Relaxed point defects in NaGeSiN3 (Cm)

Each is one defect in a periodic cell, named by the atoms that it adds and removes. Nearby atoms may have rearranged, and its site needn't be the most stable one. Unless it was free, the lattice is the bulk crystal's, which may come from another functional.

One interstitial N atom (Ge12N37Na12Si12, charge -1), loosely relaxed in r2SCAN:
73
Lattice="0 -9.6572 0 8.4464 -4.8286 0.0087 -0.0419 0 9.9968" pbc="T T T"
Na 6.445 -9.596 0.011
Na 3.64 -4.86 0.058
N 3.965 -9.629 0.179
N 1.157 -4.807 0.168
N 6.813 -4.795 0.188
N 4.962 -12.288 0.502
N 7.764 -11.791 0.517
N 2.137 -7.445 0.546
N 7.794 -7.447 0.534
N 2.158 -2.168 0.5
N 4.984 -7.01 0.584
Ge 7.548 -11.255 2.31
Ge 1.937 -7.99 2.327
Ge 7.576 -7.965 2.328
Ge 4.758 -3.202 2.287
Ge 1.944 -1.657 2.301
Ge 4.784 -6.487 2.402
N 1.302 -9.657 2.53
Na 4.594 -9.701 2.497
Na 1.801 -4.826 2.469
N 4.07 -4.842 2.535
Na 7.504 -4.718 2.467
N 6.874 -9.605 2.569
N 6.358 -12.423 3.117
N 0.729 -6.817 3.136
N 0.77 -2.835 3.146
N 3.553 -2.075 3.123
N 3.575 -7.686 3.182
N 6.463 -6.733 3.153
Si 6.558 -12.786 4.813
Si 3.638 -11.44 4.83
Si 0.813 -6.444 4.84
Si 6.716 -6.215 4.813
Si 3.562 -8.192 4.859
Na 3.53 -4.77 4.924
Si 0.846 -3.217 4.854
Na 1.08 -9.716 4.966
Na 6.376 -9.509 4.991
N 7.24 -4.639 4.984
N 3.701 -9.827 5.1
N 1.143 -4.835 5.122
N 4.953 -12.426 5.501
N 7.685 -11.646 5.516
N 2.062 -7.496 5.521
N 7.808 -7.4 5.545
N 5.177 -6.214 5.514
N 2.151 -2.32 5.577
N 4.928 -7.733 5.74
Ge 7.519 -11.245 7.338
Ge 1.916 -7.982 7.346
Ge 7.514 -7.957 7.332
Ge 4.745 -6.413 7.329
Ge 4.717 -3.194 7.344
Ge 1.929 -1.644 7.325
Na 4.59 -9.531 7.364
Na 1.78 -4.803 7.445
Na 7.449 -4.805 7.394
N 1.262 -9.648 7.589
N 6.864 -9.606 7.653
N 4.015 -4.792 7.763
N 6.383 -12.5 8.122
N 3.592 -11.569 8.114
N 0.718 -6.79 8.137
N 0.735 -2.827 8.137
N 3.52 -7.586 8.198
N 6.374 -6.763 8.179
Si 6.462 -12.84 9.831
Si 3.654 -11.249 9.824
Si 0.822 -6.426 9.839
Si 0.829 -3.187 9.83
Si 3.644 -7.996 9.868
Si 6.462 -6.421 9.874
Na 0.824 -9.655 9.984

One interstitial N atom (Ge12N37Na12Si12, charge -3), loosely relaxed in r2SCAN:
73
Lattice="0 -9.6572 0 8.4464 -4.8286 0.0087 -0.0419 0 9.9968" pbc="T T T"
Na 3.479 -4.466 0.034
N 3.954 -9.584 0.099
N 1.142 -4.835 0.139
N 6.838 -4.813 0.165
N 4.993 -12.243 0.522
N 7.773 -11.809 0.526
N 2.146 -7.495 0.536
N 7.898 -7.36 0.502
N 2.223 -2.208 0.511
N 5.515 -7.591 1.107
Ge 7.364 -7.945 2.212
Ge 7.566 -11.299 2.332
Ge 1.978 -8.011 2.322
Ge 4.773 -3.172 2.308
Ge 1.921 -1.682 2.308
Na 4.649 -9.543 2.389
Ge 4.828 -6.489 2.418
Na 7.49 -4.852 2.423
Na 1.761 -4.835 2.461
N 4.073 -4.827 2.515
N 1.304 -9.666 2.582
N 6.931 -9.669 2.672
N 6.419 -12.546 3.137
N 3.597 -11.623 3.111
N 0.756 -6.848 3.127
N 0.708 -2.843 3.096
N 3.552 -7.594 3.228
N 6.452 -6.708 3.313
Si 3.679 -11.252 4.811
Si 0.849 -6.462 4.82
Si 0.838 -3.2 4.786
Si 6.489 -12.85 4.86
Si 3.68 -7.986 4.913
Na 3.664 -4.869 4.926
Na 0.798 -9.699 4.979
Na 6.467 -9.617 5.006
Si 6.466 -6.431 4.99
N 3.952 -9.636 5.13
N 1.152 -4.831 5.088
N 6.775 -4.787 5.269
N 4.98 -12.216 5.498
N 7.758 -11.81 5.518
N 2.072 -7.513 5.514
N 2.143 -2.181 5.476
N 7.794 -7.474 5.565
N 4.941 -7.009 5.625
N 3.967 -4.769 7.195
Ge 7.551 -11.332 7.333
Ge 1.851 -8.111 7.289
Ge 4.711 -3.175 7.273
Ge 1.921 -1.679 7.29
Na 4.686 -9.673 7.394
Ge 7.593 -8.008 7.354
Na 1.77 -4.914 7.408
N 1.115 -9.743 7.507
N 6.927 -9.675 7.578
Ge 4.625 -6.439 7.593
Na 7.336 -4.862 7.565
N 3.484 -7.905 7.983
N 6.347 -12.505 8.134
N 3.577 -11.598 8.112
N 6.42 -6.87 8.134
N 0.831 -2.929 8.114
N 0.727 -6.876 8.151
N 4.467 -6.277 9.505
Si 6.468 -12.867 9.849
Si 3.677 -11.196 9.818
Si 3.729 -7.865 9.777
Si 0.846 -3.191 9.839
Si 0.847 -6.468 9.852
Si 6.225 -6.451 9.87
Na 0.81 -9.721 9.978
Na 6.433 -9.587 9.997

One interstitial N atom (Ge12N37Na12Si12, charge +2, atomic moments summing to 0.7 μB), loosely relaxed in r2SCAN:
73
Lattice="0 -9.6572 0 8.4464 -4.8286 0.0087 -0.0419 0 9.9968" pbc="T T T"
Na 0.884 -9.676 0.022
Na 6.422 -9.647 0.054
N 3.97 -9.674 0.17
N 1.191 -4.841 0.192
N 6.806 -4.837 0.169
N 4.95 -12.337 0.533
N 7.771 -11.82 0.53
N 2.136 -7.5 0.546
N 2.143 -2.184 0.54
N 7.78 -7.494 0.554
N 4.959 -7.017 0.56
Ge 7.604 -11.247 2.298
Ge 1.915 -8.027 2.334
Ge 7.595 -8.031 2.337
Ge 4.722 -3.184 2.323
Ge 1.921 -1.654 2.327
Ge 4.74 -6.506 2.356
Na 7.43 -4.811 2.435
Na 4.61 -9.683 2.466
Na 1.884 -4.833 2.483
N 1.237 -9.672 2.599
N 6.877 -9.644 2.647
N 4.157 -4.844 2.675
N 6.364 -12.392 3.124
N 0.75 -6.821 3.149
N 3.549 -11.674 3.153
N 3.556 -7.691 3.162
N 6.395 -6.851 3.197
N 0.765 -2.857 3.159
Si 6.465 -12.396 4.802
Si 3.611 -11.321 4.847
Si 3.579 -8.102 4.847
Si 0.892 -6.431 4.836
Si 0.895 -3.255 4.843
Si 6.405 -6.932 4.881
N 7.14 -4.408 4.937
Na 1.075 -9.707 4.984
Na 3.645 -4.857 5.018
Na 6.343 -9.658 5.085
N 1.264 -4.844 5.149
N 3.871 -9.709 5.16
N 4.944 -12.282 5.542
N 2.08 -7.516 5.54
N 6.497 -5.234 5.528
N 7.753 -11.622 5.568
N 7.766 -7.649 5.571
N 4.897 -7.204 5.591
N 2.108 -2.212 5.554
Ge 7.542 -11.263 7.424
Ge 7.55 -8.058 7.427
Ge 1.901 -8.021 7.353
Ge 4.726 -6.525 7.375
Ge 4.744 -3.189 7.358
Ge 1.914 -1.673 7.353
Na 4.544 -9.663 7.491
N 4.088 -4.854 7.489
Na 1.826 -4.833 7.477
N 1.236 -9.678 7.559
N 6.802 -9.66 7.675
Na 7.471 -4.842 7.728
N 6.386 -12.526 8.148
N 3.551 -11.678 8.158
N 3.532 -7.673 8.179
N 0.742 -6.811 8.155
N 6.373 -6.826 8.169
N 0.746 -2.868 8.166
Si 6.456 -12.866 9.868
Si 3.638 -11.296 9.861
Si 3.632 -8.051 9.877
Si 0.841 -6.457 9.862
Si 6.459 -6.467 9.885
Si 0.841 -3.222 9.872
Na 3.637 -4.853 9.975

One interstitial N atom (Ge12N37Na12Si12, charge -2, atomic moments summing to 0.7 μB), loosely relaxed in r2SCAN:
73
Lattice="0 -9.6572 0 8.4464 -4.8286 0.0087 -0.0419 0 9.9968" pbc="T T T"
Na 6.464 -9.568 0.009
N 3.905 -9.594 0.085
N 1.109 -4.817 0.154
N 6.871 -4.804 0.171
N 4.983 -12.252 0.524
N 7.766 -11.8 0.526
N 2.143 -7.462 0.54
N 7.825 -7.387 0.531
N 2.189 -2.204 0.518
N 5.273 -7.533 0.942
Ge 7.568 -11.287 2.326
Ge 1.965 -8.005 2.321
Ge 7.534 -7.967 2.292
Ge 4.777 -3.173 2.311
Ge 1.952 -1.657 2.311
Na 4.638 -9.558 2.377
Ge 4.801 -6.496 2.403
Na 7.477 -4.844 2.443
Na 1.813 -4.855 2.453
N 1.294 -9.661 2.588
N 6.915 -9.643 2.63
N 4.098 -4.829 2.555
N 6.418 -12.518 3.137
N 3.608 -11.622 3.121
N 0.754 -6.832 3.131
N 0.774 -2.854 3.117
N 3.553 -7.619 3.217
N 6.444 -6.777 3.24
Si 6.495 -12.863 4.848
Si 3.684 -11.269 4.825
Si 0.854 -6.47 4.83
Si 0.865 -3.215 4.816
Si 3.678 -8.013 4.9
Si 6.482 -6.457 4.931
Na 0.817 -9.694 4.987
Na 6.459 -9.633 5.001
Na 3.676 -4.873 4.969
N 1.164 -4.843 5.114
N 3.965 -9.654 5.15
N 6.789 -4.816 5.203
N 4.97 -12.268 5.503
N 7.759 -11.824 5.522
N 2.087 -7.519 5.518
N 7.796 -7.49 5.543
N 2.148 -2.19 5.497
N 4.954 -7.018 5.591
Ge 7.552 -11.33 7.333
Ge 1.868 -8.095 7.299
Ge 7.585 -8.022 7.336
N 3.99 -4.807 7.305
Ge 4.723 -3.188 7.288
Ge 1.92 -1.676 7.305
Na 4.658 -9.697 7.437
Na 1.769 -4.896 7.43
N 1.142 -9.728 7.52
Ge 4.675 -6.489 7.508
Na 7.36 -4.856 7.524
N 6.909 -9.677 7.576
N 3.509 -7.871 8.005
N 6.357 -12.511 8.135
N 3.566 -11.642 8.125
N 6.423 -6.863 8.128
N 0.798 -2.906 8.125
N 0.734 -6.862 8.151
N 4.46 -6.19 9.528
Si 3.657 -11.208 9.822
Si 3.712 -7.855 9.8
Si 6.267 -6.407 9.847
Si 0.806 -3.18 9.846
Si 6.469 -12.859 9.851
Si 0.832 -6.451 9.853
Na 0.84 -9.678 9.978
Na 3.387 -4.395 9.983

One interstitial Na atom (Ge12N36Na13Si12, charge +1), loosely relaxed in r2SCAN:
73
Lattice="0 -9.6572 0 8.4464 -4.8286 0.0087 -0.0419 0 9.9968" pbc="T T T"
N 3.882 -9.682 0.117
N 1.14 -4.832 0.132
Na 1.423 -9.836 0.185
N 6.697 -4.826 0.185
N 4.904 -12.303 0.544
N 7.726 -11.845 0.479
N 2.082 -7.523 0.481
N 7.749 -7.48 0.504
N 4.923 -7.034 0.495
N 2.148 -2.259 0.539
Ge 7.532 -11.32 2.291
Ge 1.906 -8.024 2.315
Ge 7.535 -8.035 2.295
Ge 4.721 -6.502 2.294
Ge 4.714 -3.22 2.335
Na 4.582 -9.691 2.434
Na 1.774 -4.848 2.442
Ge 1.919 -1.714 2.351
N 1.261 -9.697 2.533
N 6.85 -9.678 2.531
N 4.03 -4.863 2.549
Na 7.429 -4.856 2.458
N 6.362 -12.512 3.104
N 3.557 -11.678 3.144
N 3.552 -7.702 3.104
N 6.354 -6.856 3.102
N 0.719 -6.837 3.109
N 0.718 -2.88 3.132
Si 6.454 -12.878 4.799
Si 3.648 -11.307 4.838
Si 3.651 -8.056 4.806
Si 0.812 -6.472 4.813
Si 6.447 -6.487 4.793
Si 0.813 -3.231 4.833
Na 0.844 -9.684 4.919
Na 6.432 -9.672 4.955
Na 3.604 -4.862 4.966
N 6.752 -4.854 5.032
N 3.938 -9.679 5.133
N 1.108 -4.854 5.138
N 4.923 -12.339 5.507
N 7.724 -11.862 5.508
N 2.101 -7.502 5.465
N 7.722 -7.493 5.517
N 4.914 -7.021 5.492
N 2.1 -2.201 5.501
Ge 1.931 -8.005 7.248
Na 7.366 -4.962 7.16
Ge 7.506 -11.311 7.297
Ge 7.513 -8.03 7.315
Ge 4.711 -6.494 7.293
Ge 4.712 -3.221 7.298
Ge 1.904 -1.686 7.29
Na 4.574 -9.68 7.434
Na 1.762 -4.836 7.436
N 1.251 -9.672 7.516
N 6.832 -9.674 7.59
N 4.021 -4.856 7.553
N 6.373 -12.576 8.124
N 3.542 -11.676 8.121
N 3.542 -7.691 8.104
N 0.717 -6.836 8.104
N 6.353 -6.809 8.121
N 0.713 -2.85 8.121
Na -0.03 -8.81 9.024
Si 3.618 -11.324 9.824
Si 3.614 -8.041 9.807
Si 6.42 -6.457 9.831
Si 0.798 -6.43 9.817
Si 0.797 -3.212 9.824
Si 6.331 -12.852 9.865
Na 6.386 -9.646 9.985
Na 3.584 -4.839 9.977

One interstitial Si atom (Ge12N36Na12Si13, charge +4), loosely relaxed in r2SCAN:
73
Lattice="0 -9.6572 0 8.4464 -4.8286 0.0087 -0.0419 0 9.9968" pbc="T T T"
Na 6.492 -9.687 0.016
N 4.029 -9.675 0.142
N 1.256 -4.848 0.114
N 6.824 -4.845 0.174
N 7.775 -11.814 0.541
N 7.777 -7.54 0.54
N 4.919 -12.445 0.62
N 2.13 -7.518 0.574
N 4.918 -6.905 0.621
N 2.131 -2.168 0.575
Na 1.937 -4.984 2.231
Ge 7.641 -11.278 2.337
Ge 7.641 -8.095 2.328
Ge 1.923 -8.042 2.368
Na 7.493 -4.846 2.405
Ge 1.913 -1.652 2.365
Na 4.651 -9.683 2.458
Ge 4.823 -6.564 2.456
Ge 4.84 -3.154 2.452
N 6.89 -9.684 2.626
N 1.266 -9.676 2.718
N 6.509 -12.51 3.155
N 3.579 -11.662 3.181
N 3.592 -7.727 3.158
N 6.515 -6.858 3.151
N 0.823 -6.771 3.182
N 0.82 -2.94 3.195
N 4.425 -4.881 3.298
Na 2.733 -4.008 4.203
Si 6.604 -12.773 4.832
Si 6.609 -6.561 4.817
Si 3.651 -11.223 4.867
Si 3.642 -8.047 4.85
Si 0.873 -6.43 4.894
Si 0.749 -3.181 4.942
Na 6.541 -9.682 5.04
Na 0.907 -9.623 5.065
N 4.044 -9.64 5.242
Si 4.845 -4.923 5.172
N 6.587 -4.843 5.17
N 0.953 -4.809 5.286
N 4.926 -12.445 5.433
N 4.941 -6.866 5.427
N 7.816 -11.901 5.61
N 2.161 -7.456 5.563
N 2.124 -2.17 5.55
N 7.762 -7.418 5.662
N 4.205 -4.843 6.839
Ge 4.75 -6.577 7.337
Ge 4.755 -3.107 7.319
Ge 7.554 -11.304 7.391
Ge 7.538 -8.056 7.438
Ge 1.908 -8.002 7.351
Na 1.868 -4.843 7.439
Ge 1.902 -1.666 7.36
Na 7.464 -4.852 7.544
N 1.28 -9.662 7.587
Na 4.537 -9.673 7.613
N 6.805 -9.681 7.581
N 6.352 -12.531 8.182
N 3.529 -7.586 8.215
N 0.738 -6.823 8.157
N 6.342 -6.822 8.198
N 0.74 -2.863 8.162
N 3.523 -2.109 8.212
Si 0.841 -6.474 9.849
Si 6.475 -12.883 9.902
Si 3.639 -11.314 9.92
Si 3.638 -8.035 9.923
Si 6.47 -6.465 9.915
Na 3.662 -4.841 9.862
Si 0.849 -3.221 9.857
Na 0.833 -9.672 9.985

One interstitial Si atom (Ge12N36Na12Si13, charge +3, atomic moments summing to 0.6 μB), loosely relaxed in r2SCAN:
73
Lattice="0 -9.6572 0 8.4464 -4.8286 0.0087 -0.0419 0 9.9968" pbc="T T T"
Na 0.891 -9.67 0.001
Na 6.485 -9.685 0.024
Na 3.737 -4.834 0.044
N 1.24 -4.847 0.069
N 4.007 -9.677 0.196
N 6.822 -4.844 0.154
N 4.997 -12.32 0.536
N 7.814 -11.832 0.565
N 2.161 -7.498 0.581
N 7.822 -7.515 0.571
N 4.993 -7.023 0.553
N 2.166 -2.189 0.583
Na 1.804 -4.944 2.2
Ge 4.786 -6.503 2.342
Ge 4.815 -3.166 2.32
Ge 7.615 -11.297 2.356
Ge 7.62 -8.063 2.352
Ge 1.944 -8.024 2.375
Na 7.479 -4.834 2.395
Ge 1.942 -1.652 2.371
Na 4.649 -9.664 2.494
N 4.142 -4.834 2.499
N 6.899 -9.677 2.631
N 1.272 -9.669 2.687
N 6.45 -12.524 3.164
N 3.604 -11.671 3.183
N 3.608 -7.675 3.172
N 0.804 -6.784 3.182
N 6.451 -6.826 3.161
N 0.818 -2.923 3.189
Na 2.824 -4.127 4.086
Si 6.505 -12.779 4.848
Si 6.537 -6.547 4.834
Si 3.661 -11.238 4.872
Si 3.638 -8.03 4.86
Si 0.858 -6.441 4.887
Si 0.779 -3.185 4.919
Na 6.526 -9.691 5.033
Na 0.922 -9.629 5.047
N 4.011 -9.633 5.219
N 6.425 -4.843 5.203
N 0.962 -4.815 5.281
Si 4.697 -4.994 5.539
N 2.13 -2.183 5.54
N 4.923 -12.351 5.557
N 7.798 -11.934 5.584
N 2.145 -7.457 5.562
N 7.766 -7.398 5.62
N 4.919 -6.907 5.56
N 4.288 -4.856 7.234
Ge 1.909 -8.023 7.341
Ge 1.912 -1.66 7.342
Ge 7.592 -11.306 7.364
Ge 7.591 -8.065 7.397
Ge 4.79 -3.055 7.417
Ge 4.795 -6.643 7.485
Na 7.439 -4.853 7.538
Na 1.905 -4.85 7.469
N 1.248 -9.671 7.567
Na 4.581 -9.681 7.555
N 6.844 -9.682 7.555
N 6.422 -12.508 8.184
N 3.532 -11.684 8.207
N 3.534 -7.686 8.218
N 6.431 -6.856 8.211
N 0.764 -6.833 8.156
N 0.772 -2.864 8.158
Si 6.511 -12.866 9.89
Si 3.654 -11.292 9.912
Si 3.652 -8.06 9.928
Si 0.862 -6.476 9.851
Si 6.513 -6.482 9.914
Si 0.873 -3.218 9.859

One interstitial Ge atom (Ge13N36Na12Si12, charge +4), loosely relaxed in r2SCAN:
73
Lattice="0 -9.6572 0 8.4464 -4.8286 0.0087 -0.0419 0 9.9968" pbc="T T T"
N 6.539 -4.839 0.069
N 4.053 -9.665 0.152
N 4.959 -6.946 0.322
N 4.946 -12.405 0.372
N 7.854 -11.898 0.52
N 2.18 -7.495 0.461
N 7.836 -7.443 0.488
N 2.169 -2.184 0.474
N 4.163 -4.868 1.863
Na 1.783 -4.731 2.045
Ge 4.832 -6.627 2.175
Ge 4.79 -3.119 2.244
Ge 7.607 -11.294 2.298
Ge 1.936 -8.02 2.252
Ge 7.603 -8.031 2.283
Ge 1.936 -1.662 2.272
Na 7.477 -4.83 2.425
N 1.286 -9.666 2.525
Na 4.611 -9.692 2.486
N 6.881 -9.663 2.46
N 6.395 -12.51 3.091
N 3.592 -7.632 3.08
N 6.404 -6.815 3.069
N 0.831 -6.739 3.067
N 0.796 -2.898 3.071
N 3.57 -2.084 3.112
Na 3.079 -5.482 3.829
Si 6.488 -12.878 4.81
Si 3.68 -11.307 4.813
Si 3.674 -8.057 4.8
Si 0.827 -6.471 4.802
Si 6.485 -6.443 4.791
Si 0.854 -3.224 4.783
Na 0.837 -9.685 4.909
Na 6.493 -9.679 4.905
N 4.032 -9.675 5.053
N 6.812 -4.834 5.068
N 1.204 -4.847 5.158
N 2.121 -7.512 5.43
N 7.737 -7.521 5.425
N 4.92 -12.402 5.536
N 7.74 -11.816 5.453
N 4.86 -6.854 5.472
N 2.141 -2.196 5.467
Na 3.416 -4.536 5.783
Ge 7.615 -11.259 7.247
Ge 1.915 -8.035 7.231
Ge 7.604 -8.044 7.223
Ge 1.915 -1.633 7.246
Ge 4.775 -6.541 7.33
Na 7.466 -4.813 7.317
Na 4.646 -9.655 7.364
Ge 4.821 -3.062 7.39
N 1.247 -9.662 7.544
N 6.889 -9.654 7.53
Na 1.8 -4.845 7.674
N 6.453 -6.813 8.032
N 4.215 -4.812 8.021
N 6.482 -12.48 8.089
N 3.563 -11.595 8.082
N 3.567 -7.716 8.051
N 0.771 -6.848 8.065
N 0.765 -2.827 8.058
Si 3.623 -8.086 9.743
Si 6.571 -6.542 9.715
Si 0.865 -3.195 9.744
Si 6.574 -12.787 9.764
Si 3.621 -11.25 9.775
Si 0.877 -6.479 9.756
Na 0.896 -9.673 9.931
Na 6.518 -9.67 9.922
N 1.076 -4.836 9.975
Ge 4.546 -4.828 9.966

One interstitial Ge atom (Ge13N36Na12Si12, charge +2), loosely relaxed in r2SCAN:
73
Lattice="0 -9.6572 0 8.4464 -4.8286 0.0087 -0.0419 0 9.9968" pbc="T T T"
Na 6.483 -9.684 0.016
N 1.208 -4.848 0.018
N 3.985 -9.675 0.212
N 6.835 -4.845 0.16
N 5.028 -12.283 0.524
N 5.021 -7.057 0.549
N 7.829 -11.844 0.569
N 2.176 -7.48 0.576
N 7.835 -7.504 0.579
N 2.179 -2.203 0.573
Na 1.789 -5.006 2.092
Ge 4.787 -6.487 2.32
N 4.11 -4.83 2.293
Ge 4.82 -3.18 2.289
Ge 7.606 -11.309 2.362
Ge 1.957 -8.021 2.369
Ge 7.603 -8.049 2.361
Na 7.481 -4.842 2.415
Ge 1.95 -1.655 2.359
Na 4.64 -9.667 2.505
N 6.898 -9.679 2.622
N 1.283 -9.668 2.667
N 6.44 -12.537 3.17
N 3.607 -11.697 3.178
N 3.612 -7.655 3.172
N 0.808 -6.785 3.177
N 6.435 -6.813 3.179
N 0.811 -2.918 3.18
Na 2.706 -4.15 3.841
Si 6.491 -12.808 4.871
Si 3.674 -11.267 4.873
Si 3.656 -8.037 4.863
Si 6.501 -6.518 4.871
Si 0.86 -6.447 4.886
Si 0.78 -3.183 4.921
Na 6.492 -9.693 5.037
Na 0.915 -9.635 5.045
N 3.953 -9.651 5.176
N 6.418 -4.84 5.236
N 0.935 -4.816 5.261
Ge 4.386 -4.976 5.413
N 2.147 -2.217 5.54
N 4.988 -12.228 5.604
N 7.816 -11.956 5.575
N 2.162 -7.443 5.56
N 7.78 -7.372 5.613
N 4.971 -7.058 5.609
Ge 7.6 -11.315 7.345
Ge 1.934 -8.026 7.334
Ge 1.936 -1.662 7.335
Ge 7.598 -8.053 7.38
N 4.244 -4.859 7.386
Ge 4.809 -3.085 7.415
Na 4.602 -9.682 7.495
Ge 4.815 -6.622 7.468
Na 7.439 -4.856 7.507
Na 1.875 -4.844 7.459
N 1.26 -9.673 7.551
N 6.869 -9.682 7.55
N 0.773 -6.848 8.147
N 6.444 -12.51 8.182
N 3.557 -11.67 8.198
N 3.559 -7.699 8.208
N 6.447 -6.859 8.212
N 0.779 -2.847 8.152
Si 0.862 -6.482 9.834
Si 0.872 -3.213 9.846
Si 6.525 -12.868 9.881
Si 3.668 -11.29 9.899
Si 3.667 -8.058 9.913
Si 6.522 -6.483 9.907
Na 3.713 -4.838 9.921
Na 0.858 -9.67 9.99

One interstitial Ge atom (Ge13N36Na12Si12, charge +3, atomic moments summing to 0.7 μB), loosely relaxed in r2SCAN:
73
Lattice="0 -9.6572 0 8.4464 -4.8286 0.0087 -0.0419 0 9.9968" pbc="T T T"
Na 6.484 -9.686 0.014
N 1.228 -4.849 0.039
N 3.998 -9.677 0.2
N 6.817 -4.846 0.155
N 4.995 -12.327 0.529
N 4.991 -7.022 0.549
N 7.816 -11.838 0.557
N 2.166 -7.487 0.575
N 7.82 -7.513 0.564
N 2.167 -2.199 0.574
Na 1.823 -5.001 2.126
Ge 7.62 -11.299 2.349
Ge 7.621 -8.064 2.347
Ge 4.806 -6.537 2.338
Ge 4.834 -3.147 2.314
Ge 1.947 -8.028 2.365
Na 7.478 -4.842 2.403
Ge 1.936 -1.651 2.356
Na 4.647 -9.673 2.495
N 4.178 -4.842 2.506
N 6.899 -9.68 2.616
N 1.273 -9.669 2.678
N 6.458 -12.522 3.163
N 3.6 -11.684 3.174
N 3.607 -7.678 3.167
N 0.812 -6.782 3.175
N 6.455 -6.832 3.165
N 0.814 -2.922 3.182
Na 2.708 -4.099 3.913
Si 6.533 -6.541 4.846
Si 6.522 -12.794 4.851
Si 3.66 -11.252 4.866
Si 3.648 -8.047 4.856
Si 0.869 -6.444 4.883
Si 0.778 -3.182 4.924
Na 6.509 -9.687 5.024
Na 0.918 -9.634 5.044
N 3.997 -9.651 5.198
N 6.469 -4.845 5.198
N 0.989 -4.815 5.273
Ge 4.533 -4.943 5.37
N 2.135 -2.193 5.535
N 4.942 -12.319 5.554
N 7.806 -11.923 5.574
N 2.154 -7.462 5.552
N 7.77 -7.404 5.618
N 4.945 -6.993 5.561
Ge 1.919 -8.027 7.333
N 4.232 -4.856 7.27
Ge 1.919 -1.66 7.336
Ge 7.592 -11.308 7.355
Ge 7.584 -8.059 7.393
Ge 4.793 -6.627 7.448
Ge 4.79 -3.076 7.406
Na 4.589 -9.679 7.529
Na 7.437 -4.855 7.519
Na 1.874 -4.844 7.476
N 1.25 -9.672 7.558
N 6.851 -9.684 7.553
N 0.764 -6.843 8.145
N 6.422 -12.511 8.175
N 3.543 -11.679 8.196
N 3.543 -7.688 8.205
N 6.422 -6.852 8.202
N 0.767 -2.852 8.151
Si 0.859 -6.481 9.834
Si 0.867 -3.217 9.846
Si 6.515 -12.87 9.878
Si 3.652 -11.292 9.899
Si 3.653 -8.06 9.911
Si 6.511 -6.482 9.901
Na 0.847 -9.67 9.987
Na 3.706 -4.841 9.977

N in place of one Na atom (Ge12N37Na11Si12, charge +2), loosely relaxed in r2SCAN:
72
Lattice="0 -9.6572 0 8.4464 -4.8286 0.0087 -0.0419 0 9.9968" pbc="T T T"
Na 6.476 -9.666 0.016
Na 3.713 -4.834 0.02
N 3.961 -9.661 0.115
N 1.161 -4.832 0.094
N 6.691 -4.832 0.118
N 4.977 -12.283 0.547
N 7.765 -11.829 0.548
N 7.76 -7.493 0.546
N 2.171 -7.424 0.548
N 2.175 -2.239 0.548
N 4.977 -7.04 0.553
Ge 7.537 -11.311 2.346
Ge 1.931 -8.031 2.319
Ge 7.542 -8.01 2.344
Ge 4.756 -6.463 2.339
Na 7.557 -4.829 2.273
Ge 4.759 -3.2 2.336
Ge 1.925 -1.636 2.319
Na 4.607 -9.657 2.423
Na 1.81 -4.829 2.41
N 6.868 -9.659 2.608
N 4.052 -4.831 2.57
N 1.315 -9.661 2.7
N 6.412 -12.562 3.145
N 3.576 -11.651 3.137
N 3.58 -7.673 3.141
N 0.757 -6.805 3.118
N 6.409 -6.764 3.143
N 0.759 -2.863 3.128
Si 6.49 -12.89 4.846
Si 3.704 -11.273 4.816
Si 3.702 -8.051 4.82
Si 0.807 -6.43 4.797
Si 6.489 -6.433 4.844
Si 0.808 -3.237 4.807
Na 0.796 -9.661 4.926
Na 3.631 -4.834 4.949
Na 6.425 -9.662 4.976
N 3.956 -9.662 5.19
N 1.161 -4.835 5.196
N 6.81 -4.833 5.269
N 4.937 -12.329 5.519
N 7.747 -11.82 5.518
N 2.1 -7.506 5.497
N 7.745 -7.499 5.517
N 4.938 -6.994 5.521
N 2.106 -2.161 5.5
Ge 7.491 -11.299 7.299
Ge 7.495 -8.025 7.298
Ge 2.033 -7.582 7.286
Ge 4.787 -6.439 7.308
Ge 4.788 -3.227 7.306
Ge 2.028 -2.072 7.289
Na 4.598 -9.657 7.486
N 6.853 -9.661 7.604
Na 1.717 -4.827 7.554
N 4.006 -4.832 7.565
Na 7.435 -4.835 7.591
N 6.386 -12.514 8.146
N 3.589 -11.662 8.15
N 6.381 -6.819 8.147
N 3.589 -7.658 8.155
N 0.681 -6.829 8.16
N 0.683 -2.834 8.167
N 1.306 -9.659 8.269
N 1.342 -9.656 9.404
Si 6.46 -12.86 9.865
Si 3.651 -11.3 9.887
Si 3.651 -8.021 9.892
Si 0.809 -6.464 9.893
Si 6.456 -6.462 9.865
Si 0.808 -3.198 9.902
